Relaxed structures: amorphous SiO2/HfO2 with an oxide layer of 75% Mg and 25% In

Each slab has the added oxide between SiO2 below and HfO2 above. Learned potentials melted, quenched and relaxed it. DFT then relaxed only its middle, for up to 12 steps.

A slab (Hf24In2Mg6O105Si24), relaxed in r2SCAN:
161
Lattice="10.5 0 0 0 10.5 0 0 0 28" pbc="T T F"
O 8.34 2.939 5.08
O 9.342 5.638 5.319
O 2.795 9.296 5.51
O 0.24 7.899 5.644
O 4.373 0.968 5.668
O 0.444 3.66 5.678
Si 9.357 4.074 5.766
O 2.63 5.498 5.784
O 7.881 7.636 6.04
O 5.598 9.187 6.09
O 5.832 3.13 6.208
Si 9.432 7.019 6.187
Si 4.148 9.952 6.215
O 2.979 3.093 6.285
Si 1.805 4.212 6.41
O 5.072 6.774 6.378
Si 1.552 8.604 6.383
Si 4.413 2.364 6.516
Si 7.42 2.819 6.488
Si 6.339 7.835 6.654
Si 3.541 6.37 6.833
O 8.438 3.956 7.164
O 2.469 7.542 7.247
O 0.802 9.751 7.246
O 7.462 1.465 7.421
O 9.897 6.681 7.727
O 3.784 10.035 7.808
O 1.189 4.68 7.867
O 4.423 2.023 8.105
O 3.766 5.393 8.107
O 6.7 7.83 8.232
Si 0.62 0.262 8.486
O 9.77 1.144 8.472
O 1.883 1.278 8.486
Si 3.447 0.871 8.669
Si 0.252 5.694 8.728
Si 8.202 1.289 8.876
O 1.032 6.799 9.585
Si 4.228 5.691 9.655
Si 6.924 7.186 9.685
O 7.883 10.436 9.725
O 7.739 2.521 9.801
O 8.306 6.422 9.823
O 0.65 9.765 9.759
O 10.076 4.757 9.872
O 5.768 6.075 9.865
O 3.545 0.609 10.27
O 3.433 6.913 10.393
O 3.919 4.315 10.452
O 7.051 8.304 10.848
Si 9.058 5.502 10.916
Si 1.898 6.8 10.925
Si 7.884 9.659 11.152
Si 0.599 9.477 11.326
Si 7.841 2.85 11.399
O 2.247 2.596 11.542
O 8.036 4.445 11.568
Si 2.819 1.061 11.666
Si 2.878 4.08 11.665
O 1.855 5.355 11.707
O 1.396 8.117 11.736
O 9.491 9.545 11.767
O 9.129 2.06 11.956
O 1.427 0.203 12.056
O 9.667 6.334 12.139
O 6.442 2.665 12.208
O 7.071 10.341 12.339
O 3.921 0.84 12.803
O 3.724 4.088 13.057
Hf 5.863 1.068 13.388
In 9.618 0.984 13.562
Mg 5.693 4.282 13.636
O 6.888 5.795 14.093
In 9.109 6.114 14.086
O 7.833 1.02 14.577
O 5.833 2.602 14.689
Si 3.137 3.952 14.665
O 1.916 5.014 14.804
O 2.97 2.376 15.003
O 10.494 7.421 15.046
O 5.571 8.084 14.958
O 2.568 8.707 15.053
O 5.397 0.133 15.197
Mg 2.165 0.426 15.164
O 0.245 0.693 15.158
O 9.156 4.434 15.295
O 4.455 4.673 15.302
Si 6.597 6.919 15.251
O 8.027 7.794 15.286
Mg 7.2 9.68 15.282
Mg 7.725 2.901 15.5
Hf 1.891 6.95 15.518
Mg 4.269 9.1 15.874
Hf 4.907 1.745 16.444
O 6.295 6.212 16.694
O 3.336 0.134 16.84
Hf 9.66 8.197 16.87
O 8.371 9.896 16.908
O 6.262 3.325 16.973
O 3.369 6.444 17.008
Mg 9.933 0.874 17.123
O 8.851 2.717 17.165
Hf 9.709 4.588 17.295
O 0.863 7.02 17.315
O 3.7 3.118 17.359
Hf 4.785 4.884 17.383
O 8.828 6.397 17.368
O 0.478 9.592 17.573
O 6.112 1.018 17.974
O 1.017 1.548 18.115
O 1.001 4.543 18.147
O 6.14 8.339 18.409
Hf 2.176 10.239 18.5
Hf 7.366 2.883 18.643
Hf 7.203 6.649 18.621
Hf 2.233 2.962 18.7
Hf 2.218 6.495 18.66
Hf 7.29 9.962 18.66
O 6.097 4.948 18.922
O 8.65 4.522 19.057
O 3.393 4.868 19.149
O 2.931 8.346 19.062
O 8.653 8.296 19.076
O 8.464 1.198 19.185
O 3.318 1.277 19.251
O 2.121 3.026 20.784
O 7.373 3.026 20.774
O 2.122 6.525 20.785
O 7.373 6.526 20.774
O 2.121 10.028 20.785
O 7.372 10.027 20.775
O 4.647 3.022 20.979
O 9.9 3.023 20.974
O 4.647 6.521 20.977
O 9.9 6.523 20.972
O 4.647 10.022 20.979
O 9.899 10.021 20.976
Hf 3.534 1.272 21.271
Hf 8.786 1.272 21.259
Hf 3.534 4.771 21.271
Hf 8.786 4.772 21.259
Hf 3.535 8.271 21.27
Hf 8.787 8.272 21.259
Hf 0.869 3.021 22.367
Hf 6.123 3.021 22.361
Hf 0.868 6.521 22.366
Hf 6.123 6.521 22.36
Hf 0.869 10.021 22.367
Hf 6.123 10.021 22.361
O 2.163 1.275 22.743
O 7.416 1.274 22.731
O 2.163 4.772 22.742
O 7.416 4.774 22.729
O 2.164 8.274 22.741
O 7.415 8.273 22.729
O 4.976 1.271 22.792
O 10.223 1.272 22.787
O 4.976 4.772 22.792
O 10.222 4.773 22.788
O 4.976 8.271 22.792
O 10.222 8.271 22.789

A slab (Hf24In2Mg6O105Si24), relaxed in r2SCAN:
161
Lattice="10.5 0 0 0 10.5 0 0 0 28" pbc="T T F"
O 9.453 3.037 5.14
O 6.88 1.986 5.151
O 0.9 5.006 5.244
O 8.8 5.603 5.365
O 7.811 8.13 5.386
O 8.746 0.333 5.524
O 3.539 5.602 5.542
O 6.226 5.941 5.644
Si 8.409 1.913 5.727
O 4.389 0.881 5.803
O 4.967 3.49 5.85
Si 9.922 4.499 5.761
O 1.839 7.519 5.755
Si 2.026 5.938 6.008
Si 7.684 6.596 5.987
Si 5.539 1.998 6.074
O 10.185 8.838 6.073
Si 8.664 9.329 6.134
O 2.057 10.131 6.055
Si 4.941 5.082 6.16
Si 1.22 8.806 6.497
Si 3.386 0.126 6.845
O 8.416 2.32 7.298
O 10.035 4.465 7.389
O 3.985 9.291 7.53
O 5.978 1.661 7.62
O 1.813 5.718 7.609
O 7.998 6.759 7.602
O 8.048 9.364 7.654
O 4.933 5.23 7.764
O 3.024 1.074 8.088
O 1.264 8.725 8.119
O 1.68 3.224 8.187
Si 0.859 4.606 8.303
O 5.887 7.891 8.313
Si 7.259 2.281 8.413
Si 7.469 8.053 8.454
Si 4.512 8.521 8.832
Si 2.728 2.33 9.042
O 6.631 3.67 9.097
Si 5.141 4.382 9.119
O 4.099 3.162 9.29
O 3.514 7.364 9.287
O 10.238 10.218 9.519
O 8.052 1.433 9.573
Si 0.744 8.946 9.621
O 0.229 4.911 9.737
O 4.87 9.662 9.884
O 7.831 8.165 10.02
O 0.102 7.546 10.123
Si 9.277 0.719 10.388
O 4.72 5.358 10.405
O 2.238 1.951 10.535
Si 3.553 6.5 10.656
O 1.895 9.237 10.744
Si 0.467 6.101 10.794
O 2.087 5.953 11.012
O 5.783 1.209 11.23
O 10.2 1.792 11.154
Si 5.276 10.201 11.321
Si 7.866 8.828 11.509
O 8.634 10.244 11.505
Si 1.181 2.126 11.801
O 3.783 7.619 11.815
Si 2.808 8.915 12.044
O 6.355 9.206 12.004
O 10.004 5.941 12.063
O 3.874 10.184 12.149
In 5.242 2.74 12.319
O 1.169 3.567 12.457
O 8.508 7.856 12.582
O 6.366 4.249 12.74
O 1.599 1.1 13.005
Si 9.542 6.961 13.515
O 2.112 8.992 13.48
Mg 0.006 4.507 13.614
Mg 3.254 0.325 13.933
O 5.268 6.619 14.036
O 4.597 1.968 14.12
O 8.584 5.775 14.146
O 0.515 6.368 14.117
Hf 6.697 5.327 14.312
Mg 0.811 1.513 14.709
O 9.643 8.34 14.718
O 4.666 9.655 14.703
O 8.122 0.712 14.899
Mg 6.263 0.111 15.049
O 10.097 2.994 15.005
In 1.242 7.978 15.086
Hf 4.97 7.902 15.474
O 6.956 3.682 15.609
O 2.489 1.59 15.806
Hf 8.523 2.441 16.011
O 3.065 7.688 15.994
Hf 4.333 2.433 16.073
O 6.985 8.962 16.063
Hf 9.016 9.796 16.067
O 0.491 0.018 16.161
O 6.549 6.349 16.291
O 5.539 1.026 16.659
O 4.858 4.156 16.947
O 0.9 7.371 17.083
O 8.724 0.956 17.379
Hf 7 4.82 17.511
O 8.664 3.7 17.628
O 4.885 7.939 17.625
Hf 1.769 0.868 17.655
Hf 6.911 7.934 17.806
Hf 2.772 7.791 18.018
O 8.83 8.907 17.986
O 3.48 2.201 18.095
O 3.176 10.02 18.116
O 8.212 6.385 18.237
Hf 4.994 0.505 18.575
O 3.077 5.878 18.573
Hf 10.119 7.274 18.589
Mg 10.219 3.78 18.774
Hf 4.074 4.263 18.788
O 0.79 2.075 18.897
O 6.417 9.553 19.024
Mg 8.469 0.135 19.117
O 6.005 2.09 19.145
O 5.845 5.306 19.063
O 0.448 5.553 19.109
O 1.025 8.807 19.096
O 9.958 0.35 20.716
O 4.709 0.352 20.719
O 4.708 3.85 20.72
O 9.957 3.845 20.711
O 9.956 7.348 20.712
O 4.708 7.35 20.719
O 1.989 0.349 20.91
O 7.238 0.354 20.914
O 1.988 3.851 20.907
O 7.237 3.852 20.913
O 1.987 7.349 20.911
O 7.237 7.353 20.919
Hf 0.873 2.099 21.192
Hf 6.122 2.103 21.203
Hf 0.875 5.598 21.193
Hf 6.125 5.602 21.204
Hf 0.875 9.099 21.195
Hf 6.126 9.104 21.202
Hf 3.461 0.349 22.302
Hf 8.712 0.352 22.302
Hf 3.459 3.849 22.302
Hf 8.713 3.849 22.3
Hf 3.461 7.349 22.303
Hf 8.715 7.35 22.303
O 2.316 2.102 22.718
O 4.758 2.1 22.679
O 7.567 2.103 22.727
O 10.01 2.1 22.672
O 2.316 5.599 22.724
O 4.759 5.601 22.678
O 7.569 5.601 22.729
O 10.011 5.598 22.668
O 2.317 9.1 22.725
O 4.759 9.099 22.675
O 7.569 9.106 22.729
O 10.011 9.095 22.671

A slab (Hf24In2Mg6O105Si24), relaxed in r2SCAN:
161
Lattice="10.5 0 0 0 10.5 0 0 0 29" pbc="T T F"
O 8.882 0.385 5.294
O 0.942 1.291 5.387
O 3.593 0.827 5.521
O 0.524 9.231 5.516
O 6.196 0.616 5.606
O 0.556 6.672 5.748
Si 10.387 0.167 5.874
O 2.601 3.229 6.029
Si 7.65 1.052 6.14
Si 2.325 1.642 6.13
O 7.774 2.646 6.087
O 9.667 4.363 6.245
O 2.803 8.039 6.253
O 5.389 7.23 6.436
Si 1.197 8.036 6.369
Si 4.857 0.524 6.505
O 7.023 5.058 6.51
O 4.294 5.002 6.841
Si 0.125 5.529 6.815
Si 8.195 3.984 6.866
Si 5.708 5.776 7.098
Si 4.173 8.086 7.114
Si 2.924 4.26 7.244
O 4.696 9.592 7.206
O 10.269 0.291 7.484
O 1.544 5.079 7.475
O 7.701 0.554 7.692
O 2.305 1.253 7.733
O 4.858 1.587 7.763
O 9.619 6.216 7.909
O 0.794 8.129 7.966
O 8.791 8.791 8.389
Si 8.999 10.402 8.394
O 8.339 3.732 8.463
Si 3.509 1.893 8.64
O 3.242 3.494 8.649
O 3.883 7.493 8.607
Si 9.894 7.629 8.645
O 5.988 5.991 8.685
Si 4.992 6.91 9.656
O 9.488 0.334 9.853
O 3.53 1.201 10.074
Si 8.494 3.775 10.053
O 9.945 7.227 10.214
O 9.971 4.44 10.426
O 5.766 8.094 10.476
O 8.112 2.314 10.64
O 4.046 6.006 10.637
O 7.49 4.759 10.868
Si 8.602 0.827 11.108
Si 10.255 5.912 11.119
O 7.373 10.226 11.119
O 1.346 6.037 11.43
Si 3.932 1.062 11.632
Si 6.155 9.246 11.62
Si 2.93 5.981 11.796
O 4.782 10.155 11.89
O 4.716 2.389 12.048
O 9.586 1.042 12.379
O 9.194 5.974 12.407
Si 7.851 5.006 12.457
O 2.59 0.863 12.553
O 3.088 4.617 12.67
O 3.334 7.228 12.795
O 6.584 8.459 12.967
Mg 0.864 1.568 13.135
O 6.341 5.291 13.061
O 8.173 3.605 13.231
In 6.043 3.135 13.303
O 6.879 1.035 13.364
Mg 8.654 1.818 13.962
Mg 5.729 6.948 13.955
Mg 3.251 10.349 14.082
O 1.273 3.396 14.204
Si 2.498 4.487 14.179
Si 2.845 7.361 14.379
Mg 8.098 8.421 14.389
O 1.971 5.991 14.617
O 2.103 8.786 14.575
O 9.887 8.873 14.831
Si 6.382 0.694 14.857
O 4.775 0.64 15.036
O 10.21 1.146 15.04
O 7.29 6.773 15.125
O 3.71 4.045 15.16
O 4.234 7.432 15.206
O 6.958 2.188 15.435
O 2.2 0.82 15.533
O 7.127 9.885 15.461
Hf 0.635 9.805 15.836
In 0.868 2.504 16.074
Hf 3.78 0.809 16.992
Hf 7.359 6.237 16.976
O 8.463 4.353 17.132
Hf 4.018 4.283 17.184
O 5.944 4.73 17.195
O 8.527 7.956 17.215
Mg 4.125 7.957 17.265
O 2.493 9.496 17.269
O 5.067 2.372 17.392
O 2.495 2.743 17.355
Hf 7.03 2.839 17.394
O 2.989 6.039 17.4
O 5.121 9.936 17.415
Hf 7.013 9.403 17.489
O 7.852 0.913 17.557
O 6.037 7.576 17.654
O 10.412 9.81 17.865
O 10.405 2.57 18.033
O 0.064 6.125 18.252
Hf 9.403 0.87 18.888
Hf 9.54 4.447 18.912
Hf 9.534 7.794 18.942
O 3.426 0.879 19.095
Hf 2.039 6.167 19.144
O 3.555 4.266 19.207
O 8.154 6.123 19.228
O 3.472 7.917 19.213
Hf 2.014 9.627 19.207
Hf 1.938 2.583 19.336
O 8.027 2.773 19.282
O 8.113 9.547 19.315
O 0.958 7.966 19.638
O 0.906 0.852 19.694
O 1 4.331 19.668
O 5.528 9.631 20.446
O 5.513 2.611 20.473
O 5.51 6.117 20.485
O 8.932 0.901 20.909
O 8.982 4.393 20.934
Hf 4.54 0.862 21.011
Hf 4.558 4.378 21.032
O 3.016 6.107 21.036
O 8.958 7.844 20.95
Hf 4.527 7.87 20.989
O 3.042 2.576 21.073
O 3.046 9.666 21.06
Hf 7.451 2.624 21.315
Hf 7.45 6.128 21.315
Hf 7.451 9.625 21.318
O 6.56 0.875 21.94
O 6.562 4.375 21.933
O 6.56 7.875 21.942
O 0.536 2.615 21.971
O 0.535 6.121 21.974
O 0.534 9.619 21.983
Hf 9.972 0.873 22.688
Hf 9.974 4.374 22.675
Hf 9.973 7.873 22.683
O 3.613 0.871 22.861
Hf 2.286 2.62 22.908
O 3.615 4.375 22.86
Hf 2.287 6.122 22.91
O 3.617 7.873 22.871
Hf 2.287 9.619 22.913
O 8.758 2.623 23.034
O 8.756 6.117 23.03
O 8.756 9.619 23.041
O 1.247 4.368 23.748
O 1.247 0.873 23.757
O 1.246 7.868 23.755

A slab (Hf24In2Mg6O105Si24), relaxed in r2SCAN:
161
Lattice="10.5 0 0 0 10.5 0 0 0 28" pbc="T T F"
O 8.595 2.858 5.13
O 0.786 3.398 5.306
O 10.207 0.818 5.395
O 5.875 2.416 5.452
O 2.65 5.409 5.469
O 3.262 2.797 5.605
Si 10.053 2.413 5.733
O 3.583 8.041 5.678
O 1.741 9.798 5.671
O 4.184 0.282 5.891
Si 7.246 3.088 6.032
Si 2.167 3.931 6.01
Si 4.482 1.883 6.136
O 9.866 8.601 6.089
O 5.073 6.066 6.243
Si 0.245 10.005 6.205
O 7.181 4.684 6.314
Si 3.532 6.531 6.282
O 7.477 7.368 6.28
Si 3.209 9.513 6.266
Si 6.567 6.095 6.817
Si 8.673 8.107 7.113
O 10.048 2.59 7.343
O 7.49 2.323 7.441
O 2.063 4.099 7.644
O 4.572 2.184 7.725
O 2.935 6.519 7.803
O 0.291 10.341 7.795
O 3.147 9.309 7.868
O 8.343 9.506 7.907
Si 8.811 2.454 8.363
O 6.499 6.269 8.438
O 8.938 7.068 8.382
Si 2.335 5.307 8.715
Si 9.527 10.202 8.805
Si 3.92 2.537 9.225
O 8.701 3.8 9.229
O 8.983 1.156 9.284
Si 3.511 10.036 9.304
O 3.026 1.101 9.402
Si 7.657 6.883 9.391
O 3.393 4.133 9.491
O 1.225 5.954 9.648
O 5.112 9.983 9.608
O 7.089 8.245 9.976
O 10.04 9.316 9.997
Mg 0.836 7.965 10.054
O 2.826 8.952 10.438
O 4.906 2.409 10.517
O 8.054 5.92 10.598
Si 8.326 4.324 10.704
Si 6.117 9.291 10.691
O 7.028 3.608 11.27
Mg 0.519 5.385 11.402
O 3.406 6.517 11.367
O 7.051 10.303 11.539
O 9.582 4.148 11.671
Si 3.572 8.133 11.73
O 5.145 8.504 11.746
Si 5.629 3.054 11.816
O 0.213 7.278 11.762
O 2.119 4.228 12.022
O 4.758 4.363 12.426
Si 3.386 5.254 12.386
O 8.686 8.694 12.932
Si 7.923 10.176 12.903
O 0.789 2.008 13.038
O 5.869 2.065 13.049
Si 10.256 8.194 13.006
O 8.764 1.039 13.165
O 2.952 8.389 13.171
O 0.552 9.567 13.346
Mg 9.424 3.183 13.353
Si 1.645 3.31 13.373
O 3.076 5.661 13.915
O 0.534 4.27 14.065
O 2.98 2.968 14.248
O 7.668 3.944 14.162
O 6.964 10.165 14.236
O 0.35 7.279 14.277
Hf 0.138 0.748 14.58
Hf 7.062 2.074 14.72
Mg 4.486 4.428 14.69
Hf 1.918 8.587 14.852
O 2.174 0.03 15.033
Mg 1.355 5.714 15.005
O 9.336 2.287 15.242
In 7.694 5.715 15.327
O 5.654 5.943 15.292
O 9.463 9.982 15.503
O 5.348 2.852 15.588
Hf 3.319 1.559 15.733
Hf 7.687 9.48 16.023
O 4.775 0.224 16.108
O 8.333 7.556 16.23
O 3.12 7.652 16.182
O 1.164 1.781 16.253
O 7.321 1.044 16.558
O 8.717 4.628 16.726
O 0.938 4.873 16.697
Hf 10.296 3.189 16.814
O 3.609 4.79 16.797
O 0.716 8.178 16.753
Hf 4.772 6.648 16.953
O 5.684 8.502 17.041
Si 4.926 9.91 17.496
O 3.424 2.135 17.628
In 5.034 3.458 17.582
O 6.114 5.396 18.018
Hf 9.557 7.947 18.046
O 8.479 9.671 18.043
O 3.42 9.796 18.096
Hf 2.125 8.243 18.166
O 8.988 2.683 18.275
Hf 2.086 4.938 18.27
Mg 1.953 1.1 18.487
Hf 7.781 1.068 18.495
O 3.357 6.601 18.541
Hf 7.977 4.64 18.59
O 1.076 3.116 18.692
O 5.941 10.446 18.659
O 6.521 2.853 18.802
O 8.471 6.492 18.769
O 0.778 6.565 18.778
O 0.862 9.805 18.804
O 4.463 1.186 20.384
O 9.714 1.192 20.378
O 4.46 4.689 20.382
O 9.709 4.691 20.379
O 4.462 8.19 20.385
O 9.711 8.183 20.382
O 1.739 1.185 20.58
O 6.991 1.186 20.571
O 1.737 4.686 20.584
O 6.987 4.686 20.572
O 1.739 8.18 20.583
O 6.989 8.187 20.573
Hf 0.625 2.935 20.866
Hf 5.873 2.935 20.863
Hf 0.623 6.433 20.872
Hf 5.873 6.436 20.862
Hf 0.626 9.933 20.865
Hf 5.873 9.936 20.866
Hf 3.21 1.183 21.969
Hf 8.46 1.186 21.961
Hf 3.211 4.684 21.97
Hf 8.457 4.685 21.963
Hf 3.211 8.182 21.972
Hf 8.458 8.184 21.964
O 4.504 2.935 22.335
O 9.752 2.938 22.334
O 4.507 6.436 22.338
O 9.752 6.435 22.343
O 4.504 9.938 22.341
O 9.752 9.938 22.332
O 2.062 2.934 22.396
O 7.31 2.936 22.389
O 2.064 6.433 22.402
O 7.311 6.436 22.387
O 2.062 9.932 22.395
O 7.312 9.936 22.39

A slab (Hf24In2Mg6O105Si24), relaxed in r2SCAN:
161
Lattice="10.5 0 0 0 10.5 0 0 0 28" pbc="T T F"
O 2.804 2.815 5.282
O 8.186 3.61 5.263
O 5.684 2.677 5.429
O 4.209 0.537 5.493
O 9.304 6.249 5.519
O 7.726 0.898 5.647
O 0.268 4.088 5.603
O 0.856 7.983 5.704
Si 4.201 2.12 5.855
Si 7.235 2.443 5.938
Si 9.264 4.665 5.936
O 8.827 8.846 5.946
O 6.186 9.282 5.925
O 3.549 8.567 6.012
Si 1.425 3.113 6.173
Si 9.853 7.605 6.256
Si 4.667 9.713 6.313
Si 7.643 9.903 6.338
O 0.707 1.694 6.567
Si 2.077 8.446 6.688
O 1.689 9.894 7.293
O 4.124 2.274 7.46
O 8.797 4.752 7.491
O 7.365 2.613 7.56
O 1.978 3.761 7.559
Si 0.971 0.713 7.85
O 2.145 7.383 7.921
O 10.065 7.369 7.882
O 4.688 10.034 7.902
O 7.71 10.076 7.949
Si 2.926 2.761 8.427
Si 7.881 3.848 8.477
O 10.11 0.345 8.613
O 6.49 4.599 8.813
O 1.993 1.491 8.857
Si 0.854 7.152 8.885
Si 8.629 10.49 9.214
O 3.898 3.745 9.437
O 0.473 5.628 9.49
Si 4.479 9.869 9.501
O 9.012 3.5 9.574
Si 5.198 4.675 9.805
O 4.691 6.226 9.86
O 5.653 8.798 10.044
O 4.777 0.868 10.093
O 8.929 9.129 10.122
O 3.136 9.325 10.105
O 0.811 8.036 10.206
O 7.895 0.92 10.335
Si 10.103 4.509 10.303
Si 5.339 7.393 10.786
O 0.719 3.485 10.905
Si 10.369 9.09 10.962
O 6.968 6.941 11.064
O 6.089 4.526 11.23
O 0.53 10.472 11.218
O 8.964 5.225 11.299
Si 4.537 1.388 11.615
O 3.284 2.466 11.586
Si 7.393 5.446 11.678
Mg 7.848 8.584 11.712
Mg 2.329 10.06 11.702
Si 7.451 1.078 11.956
Si 1.838 3.118 12.037
O 6.017 1.906 12.063
O 4.72 7.463 12.267
O 9.763 8.427 12.371
O 4.018 0.182 12.583
O 7.048 10.09 12.561
O 8.601 1.786 12.811
O 2.041 4.509 12.812
O 1.286 2.021 13.091
O 7.303 5.642 13.274
O 1.71 8.917 13.279
Mg 3.297 7.92 13.645
Si 0.144 8.858 13.783
Mg 5.513 9.909 13.856
In 5.371 6.074 14.079
Hf 10.134 1.796 14.211
O 3.299 6.138 14.264
O 10.062 10.27 14.27
Si 2.586 4.694 14.351
O 3.789 3.615 14.591
O 10.406 7.671 14.838
O 5.061 8.053 14.84
In 3.048 1.671 14.949
O 9.557 3.625 14.857
Mg 8.121 4.896 14.925
O 4.842 0.675 15.108
O 1.459 4.569 15.463
O 6.286 5.046 15.628
O 1.134 1.547 15.715
O 8.982 5.716 16.604
O 6.494 2.317 16.8
Hf 10.455 4.141 16.767
Hf 10.215 7.655 16.838
O 6.356 9.399 16.846
O 9.084 9.362 16.849
O 3.869 2.312 16.913
O 4.122 5.842 16.929
O 3.829 9.463 16.908
O 9.457 2.277 16.994
Hf 5.241 3.967 16.987
Hf 5.007 7.826 16.951
Hf 5.296 0.624 17.135
Mg 10.438 0.439 17.228
O 1.134 8.912 17.288
O 0.95 6.195 17.566
O 1.478 3.837 18.132
O 6.585 7.301 18.153
Hf 7.968 2.289 18.329
Hf 2.685 5.679 18.347
Hf 7.819 9.371 18.342
O 6.665 4.245 18.371
Hf 7.938 5.8 18.429
Hf 2.578 9.505 18.435
O 1.454 0.707 18.466
Hf 2.61 2.28 18.474
O 6.731 0.621 18.62
O 3.968 4.045 18.844
O 9.23 4.135 18.809
O 9.158 7.545 18.793
O 3.639 7.598 18.758
O 9.171 0.523 18.895
O 4.016 0.594 18.875
O 2.778 2.317 20.503
O 8.029 2.325 20.506
O 2.783 5.823 20.502
O 8.031 5.822 20.507
O 2.781 9.328 20.506
O 8.032 9.322 20.506
O 0.056 2.323 20.702
O 5.307 2.32 20.7
O 0.059 5.821 20.696
O 5.309 5.823 20.703
O 0.058 9.322 20.704
O 5.311 9.323 20.697
Hf 4.192 0.571 20.99
Hf 9.444 0.572 20.99
Hf 4.196 4.071 20.986
Hf 9.443 4.072 20.99
Hf 4.197 7.573 20.988
Hf 9.445 7.571 20.99
Hf 1.53 2.321 22.089
Hf 6.777 2.321 22.09
Hf 1.531 5.82 22.085
Hf 6.781 5.821 22.093
Hf 1.531 9.322 22.091
Hf 6.78 9.322 22.09
O 0.382 0.572 22.517
O 2.823 0.573 22.465
O 5.631 0.571 22.516
O 8.072 0.574 22.461
O 0.384 4.074 22.515
O 2.825 4.071 22.456
O 5.633 4.072 22.515
O 8.074 4.073 22.465
O 0.384 7.569 22.516
O 2.825 7.574 22.457
O 5.633 7.575 22.518
O 8.075 7.572 22.463

A slab (Hf24In2Mg6O105Si24), relaxed in r2SCAN:
161
Lattice="10.5 0 0 0 10.5 0 0 0 28" pbc="T T F"
O 7.322 1.73 5.089
O 6.641 9.567 5.169
O 9.236 10.458 5.198
O 0.609 8.67 5.314
O 7.77 4.581 5.407
O 7.495 7.1 5.355
Si 7.697 0.242 5.641
O 1.306 0.767 5.558
O 10.034 6.24 5.62
O 2.22 6.694 5.815
O 4.83 7.526 5.757
Si 6.352 8.117 5.901
Si 0.179 10.134 5.852
O 3.028 2.708 6.028
Si 7.357 3.101 5.996
Si 8.454 5.959 5.997
O 4.219 4.967 6.117
Si 0.727 7.261 6.115
Si 3.73 6.478 6.381
O 5.844 3.1 6.613
Si 1.938 1.7 6.73
Si 4.263 3.494 6.784
O 8.655 2.882 6.924
O 7.672 0.173 7.276
O 0.671 2.4 7.531
O 6.643 8.289 7.484
O 0.143 10.117 7.483
O 8.443 6.073 7.63
O 0.541 7.594 7.715
O 2.887 0.908 7.816
O 3.634 6.554 7.979
Si 9.725 2.888 8.112
Si 7.491 9.409 8.284
O 3.903 3.24 8.376
Si 0.024 8.908 8.563
O 10.012 4.357 8.746
O 8.903 8.872 8.947
Si 3.539 1.775 9.001
Si 9.087 5.635 9.055
O 8.937 1.997 9.297
O 4.152 8.758 9.349
Si 3.969 7.135 9.486
O 4.755 0.882 9.552
O 6.651 9.689 9.608
O 7.722 5.242 9.828
O 0.786 9.371 9.897
O 5.438 6.589 9.97
O 9.961 6.635 9.967
O 2.458 2.11 10.124
Si 5.087 9.871 10.059
O 2.915 6.795 10.681
Si 6.761 6.142 10.771
Si 8.458 1.919 10.873
Mg 8.844 8.659 11.134
O 4.418 3.464 11.284
O 8.341 0.389 11.421
Si 2.824 3.069 11.388
In 0.917 6.097 11.388
O 6.867 2.432 11.474
O 9.444 3.029 11.51
O 1.764 4.224 11.507
Si 1.061 9.48 11.542
O 7.583 7.247 11.629
O 5.164 9.831 11.649
O 6.469 5.074 11.967
O 2.581 9.277 11.961
O 0.576 0.45 12.094
Si 5.814 3.591 12.118
O 0.14 8.223 12.061
Mg 6.574 0.502 12.324
O 2.737 1.956 12.603
Mg 3.274 7.582 12.622
O 10.019 5.281 12.9
Mg 3.706 0.021 13.036
Si 9.752 3.64 12.976
Si 1.297 1.397 13.254
Mg 7.962 6.146 13.273
O 0.378 2.676 13.627
O 5.351 0.89 13.732
O 5.437 3.651 13.685
O 2.071 6.35 13.745
O 8.385 3.596 13.808
O 4.783 6.917 13.776
O 1.906 0.48 14.377
O 9.016 7.513 14.378
O 3.743 9.207 14.516
Hf 0.268 6.691 14.756
In 3.787 5.382 14.877
Si 4.81 8.099 14.93
Hf 4.969 2.204 15.052
O 7.237 5.734 15.138
O 3.229 3.372 15.26
O 6.294 8.634 15.277
Hf 7.969 3.926 15.752
Mg 2.28 9.848 15.879
O 9.903 5.37 15.955
Hf 7.707 7.48 16.072
O 1.017 7.967 16.083
O 6.574 2.522 16.165
O 4.13 7.375 16.243
O 9.539 2.822 16.411
O 4.236 1.274 16.747
O 4.848 4.702 16.731
O 0.96 0.638 16.971
O 9.059 8.413 17.154
Hf 3.281 3.4 17.342
O 1.728 4.608 17.344
Hf 9.584 1.268 17.629
O 7.921 4.645 17.721
O 6.419 7.07 17.652
O 7.695 0.764 17.822
Hf 10.332 4.548 17.824
Hf 0.295 8.162 17.97
O 2.597 9.147 17.953
Hf 4.567 8.022 18.113
Hf 5.838 1.195 18.153
Hf 6.062 5.067 18.285
Hf 1.877 0.442 18.729
O 2.47 2.26 18.666
O 5.115 3.048 18.723
O 10.264 6.371 18.719
O 5.04 9.923 18.751
O 10.047 2.755 18.855
O 4.431 6.261 18.928
O 10.396 10.021 18.872
O 0.902 1.109 20.486
O 6.151 1.109 20.475
O 0.901 4.607 20.482
O 6.149 4.612 20.476
O 0.902 8.113 20.481
O 6.15 8.109 20.473
O 3.623 1.113 20.668
O 8.876 1.11 20.675
O 3.62 4.61 20.667
O 8.875 4.612 20.675
O 3.624 8.111 20.675
O 8.873 8.113 20.67
Hf 4.74 2.862 20.955
Hf 9.991 2.861 20.967
Hf 4.737 6.36 20.957
Hf 9.988 6.364 20.961
Hf 4.74 9.862 20.955
Hf 9.992 9.861 20.966
Hf 2.158 1.11 22.067
Hf 7.404 1.109 22.061
Hf 2.154 4.609 22.065
Hf 7.401 4.61 22.062
Hf 2.154 8.11 22.066
Hf 7.401 8.11 22.06
O 0.859 2.862 22.443
O 6.107 2.863 22.428
O 0.856 6.365 22.433
O 6.103 6.361 22.432
O 0.862 9.86 22.441
O 6.108 9.861 22.429
O 3.303 2.861 22.484
O 8.548 2.86 22.488
O 3.298 6.356 22.486
O 8.546 6.363 22.485
O 3.304 9.864 22.485
O 8.55 9.858 22.488
